Computed properties of Sc2Nb6AsP3 (Amm2)

Sc2Nb6AsP3 was built from ScTi3As2 (I4mm; itself a constructed crystal) by replacing 75% of the As by P in an ordered pattern, then replacing Ti by Nb.

The geometry is from r2SCAN (VASP, 450 eV cutoff) under symmetry constraints. Values from PBEsol (VASP) and the machine-learned potential PET-OMAD-S follow a separate relaxation.

Computing times, on virtual CPUs of a shared Intel Xeon server
Method | k-points | One run
r2SCAN (VASP) | 7×7×7 | not given
PBEsol (VASP) | 7×7×7 | not given
TM (VASP) | 7×7×7 | not given
PET-OMAD-S | n/a | under 1 s on 1 CPU
PBEsol+DMFT (w2dynamics) | 8×6×8 | 17 min on 16 CPUs
One run is the wall time to compute the 12-atom cell from scratch, at fixed geometry with those k-points, plus any analysis of its bands, orbitals and charges, which differs between methods. DMFT's k-points and times are for primitive cells, which can have fewer atoms, and one run covers its bands and all the iterations of its loop.

The formation energy's elemental references include orthorhombic P. The density of states is a broadened average over interpolated bands, and can be 20% or more from the value at the Fermi level itself.

{"space_group": "Amm2 (No. 38)", "abc_angstrom": [5.376, 5.375, 14.045], "angles": [90, 90, 90], "sites": [["Sc", "2a", 0, 0, 0.9988], ["Sc", "2b", 0.5, 0, 0.4993], ["Nb", "2b", 0.5, 0, 0.152], ["Nb", "2a", 0, 0, 0.6486], ["Nb", "8f", 0.2489, 0.2491, 0.3171], ["P", "2a", 0, 0, 0.4553], ["As", "2b", 0.5, 0, 0.9583], ["P", "2a", 0, 0, 0.181], ["P", "2b", 0.5, 0, 0.6817]]}

Method | Formation energy (eV/atom) | Volume per atom (Å³) | Bulk modulus (GPa) | Density of states within 0.4 eV of E_F (states/eV per atom)
r2SCAN | −0.915 | 16.91 | n/a | 0.48
PBEsol | −0.881 | 16.45 | n/a | 0.53
PET-OMAD-S | −0.871 | 16.43 | 160 | n/a

It has no band gap in r2SCAN, and the states at the Fermi level are mainly Nb d. Dynamical mean-field theory (PBEsol+DMFT in w2dynamics; U = 3 eV and J = 0.48 eV on Nb d; a static U of 2 eV on As p and 2 eV on P p) describes the paramagnet at 600 K. Such results depend on U and J, and some true Mott insulators stay metals. The paramagnet is a Fermi liquid. It has a mass enhancement of 1.1 and no large unscreened d moment.

At 0 K, PET-OMAD-S finds a vibration that is very soft or unstable.